Relaxed structures: R-3m Al4C3(0001) on P63/mmc MoSe2(0001)

1 cell of Al4C3(0001) on 1 of MoSe2(0001), with [2-1-10] along [11-20]; the film is strained by −0.6% and −0.6% in the plane and +0.3% along its normal. The learned potential PET-MAD placed the film on the substrate, for up to three pairs of terminations. DFT then relaxed up to 6 Å on each side of the interface, with the rest of the substrate held and the rest of the film rigid, and the same atoms of each slab alone.

The interface (12 Al, 9 C, 4 Mo and 8 Se atoms), relaxed in r2SCAN+rVV10:
33
Lattice="3.31 0 0 -1.655 2.8665 0 0 0 64" pbc="T T F"
Se 1.66 0.955 7.585
Mo 0.003 1.91 9.24
Se 1.657 0.954 10.889
Se 0 1.911 14.173
Mo 1.655 0.956 15.833
Se 0 1.911 17.492
Se 1.655 0.956 20.736
Mo 0 1.911 22.396
Se 1.655 0.956 24.055
Se -0.027 1.899 27.247
Mo 1.627 0.943 28.904
Se -0.028 1.898 30.557
Al -0.05 1.898 33.39
C 1.606 2.852 33.669
Al 1.606 2.852 35.6
C -0.05 1.896 36.608
Al 1.605 0.941 37.594
C 1.605 0.94 39.509
Al -0.05 1.896 39.85
Al 1.605 0.94 41.673
C -0.05 1.896 42.014
Al -0.05 1.896 43.927
C 1.606 0.94 44.922
Al 1.605 2.851 45.917
C 1.605 2.851 47.831
Al 1.605 0.94 48.172
Al 1.605 2.851 49.994
C 1.605 0.94 50.335
Al 1.61 0.939 52.244
C 1.609 2.85 53.226
Al -0.045 1.896 54.237
C -0.046 1.892 56.177
Al 1.609 2.847 56.424

The strained slab of R-3m Al4C3(0001) alone (12 Al and 9 C atoms), relaxed in r2SCAN+rVV10:
21
Lattice="3.31 0 0 -1.655 2.8665 0 0 0 38.4" pbc="T T F"
Al -0.057 1.896 7.711
C 1.598 2.851 7.942
Al 1.599 2.852 9.88
C -0.056 1.896 10.882
Al 1.599 0.941 11.874
C 1.599 0.942 13.787
Al -0.056 1.898 14.128
Al 1.599 0.942 15.95
C -0.056 1.898 16.291
Al -0.056 1.898 18.205
C 1.599 0.943 19.2
Al 1.599 2.853 20.195
C 1.599 2.853 22.108
Al 1.599 0.942 22.449
Al 1.599 2.853 24.272
C 1.599 0.942 24.613
Al 1.604 0.941 26.522
C 1.602 2.852 27.504
Al -0.052 1.898 28.514
C -0.052 1.894 30.455
Al 1.602 2.85 30.701
